Relaxed surfaces of AgCu2PS4 (I-42m)

Miller indices refer to the conventional cell with roughly a = 5.4 Å, c = 10.0 Å. A slab's termination, or an adsorbate's site, needn't be the most stable one. Unless it was free, the lattice is the bulk crystal's, which may come from another functional.

A (001) slab (3 Ag, 6 Cu, 3 P and 12 S atoms), relaxed in r2SCAN:
24
Lattice="5.5031 0 0 0 5.5031 0 0 0 28.996" pbc="T T F"
Cu 0 2.752 8.226
S 1.72 1.507 8.332
S 3.783 3.996 8.332
Ag 0 0 9.489
P 2.752 2.752 9.639
S 3.939 1.575 10.881
S 1.564 3.929 10.881
Cu 2.752 0 12.061
Cu 0 2.752 12.068
S 1.178 1.176 13.255
S 4.325 4.327 13.255
P 0 0 14.498
Ag 2.752 2.752 14.498
S 4.325 1.176 15.741
S 1.178 4.327 15.741
Cu 2.752 0 16.935
Cu 0 2.752 16.928
S 1.564 1.575 18.115
S 3.939 3.929 18.115
P 2.752 2.752 19.357
Ag 0 0 19.507
S 3.783 1.507 20.664
S 1.72 3.996 20.664
Cu 0 2.752 20.77

A (001) slab (3 Ag, 6 Cu, 3 P and 12 S atoms), relaxed in r2SCAN with the first 8 atoms held:
24
Lattice="5.5031 0 0 0 5.5031 0 0 0 27.7526" pbc="T T F"
P 0 0 12.065
Ag 2.752 2.752 12.065
S 4.326 1.177 13.309
S 1.177 4.326 13.309
Cu 2.752 0 14.498
Cu 0 2.752 14.498
S 1.574 1.574 15.687
S 3.929 3.929 15.687
P 2.752 2.752 7.027
Ag 0 0 7.665
S 3.882 1.621 8.398
S 1.621 3.882 8.398
Cu 2.752 0 9.611
Cu 0 2.752 9.611
S 1.179 1.179 10.806
S 4.324 4.324 10.806
Ag 0 0 16.923
P 2.752 2.752 16.946
S 3.906 1.597 18.186
S 1.597 3.906 18.186
Cu 2.752 0 19.467
Cu 0 2.752 19.467
S 0.744 0.744 20.327
S 4.759 4.759 20.327

A (112) slab (4 Ag, 8 Cu, 4 P and 16 S atoms), relaxed in r2SCAN with the first 12 atoms held:
32
Lattice="6.2301 0 0 0 7.7826 0 0 0 26.3702" pbc="T T F"
Ag 1.369 0 12.316
Cu 4.484 1.946 12.316
P 1.369 3.891 12.316
Cu 4.484 5.837 12.316
S 5.588 3.891 12.839
S 2.34 2.226 13.092
S 2.34 5.556 13.092
S 5.237 0 13.278
P 5.169 0 15.355
Cu 2.054 1.946 15.355
Ag 5.169 3.891 15.355
Cu 2.054 5.837 15.355
S 4.224 0 7.153
P 3.907 0 9.04
Ag 3.919 3.891 9.523
S 1.855 0 9.613
Cu 0.702 1.816 9.873
Cu 0.702 5.967 9.873
S 4.749 1.669 10.07
S 4.749 6.114 10.07
S 1.461 3.891 10.239
S 3.155 0 15.843
S 6.171 1.653 16.144
S 6.171 6.13 16.144
S 2.743 3.891 16.319
Cu 5.595 2.5 18.097
Cu 5.595 5.283 18.097
Ag 3.156 0 18.379
P 2.678 3.891 18.412
S 3.654 2.26 19.222
S 0.743 3.891 19.158
S 3.654 5.523 19.222

A (213) slab (6 Ag, 12 Cu, 6 P and 24 S atoms), relaxed in r2SCAN with the first 19 atoms held:
48
Lattice="6.2301 0 0 2.4305 12.0629 0 0 0 27.3838" pbc="T T F"
S 4.771 4.959 11.503
S 1.789 6.634 11.677
Cu 6.915 8.649 11.661
Ag 3.8 10.532 12.151
S 4.771 8.182 12.342
Cu 4.484 0.352 12.641
P 1.369 2.235 13.131
S 7.668 10.289 13.082
S 2.34 0.428 13.463
S 5.588 2.103 13.638
Cu 4.484 4.118 13.621
Ag 1.369 6 14.111
S 2.34 3.65 14.302
Cu 4.484 7.883 14.602
S 5.237 5.758 15.042
P 7.599 9.766 15.092
S 2.34 7.959 15.424
S 5.588 9.634 15.598
Cu 4.484 11.649 15.582
S 6.871 11.873 7.151
Ag 5.887 8 8.931
P 6.54 11.399 8.978
S 3.745 7.034 9.091
Cu 3.436 9.271 9.237
S 4.475 11.168 9.485
S 7.487 9.575 9.592
Cu 0.86 0.749 10.226
S 4.896 0.674 10.412
Ag 3.898 2.879 10.543
S 1.464 2.738 11.082
P 3.797 6.763 11.157
Cu 6.942 4.81 11.253
Ag 5.096 1.505 16.21
S 2.358 11.181 16.242
Cu 2.146 3.434 16.617
S 2.689 1.227 16.965
P 5.162 5.273 17.096
Cu 1.846 6.671 17.14
S 6.209 3.487 17.372
S 3.23 5.063 17.755
Ag 5.609 9.048 18.091
S 6.139 6.65 18.272
Cu 8.038 11.511 18.36
P 2.7 0.766 19.038
Cu 5.598 2.136 19.039
S 6.104 11.023 19.412
S 0.748 0.533 19.726
S 3.581 2.251 20.029
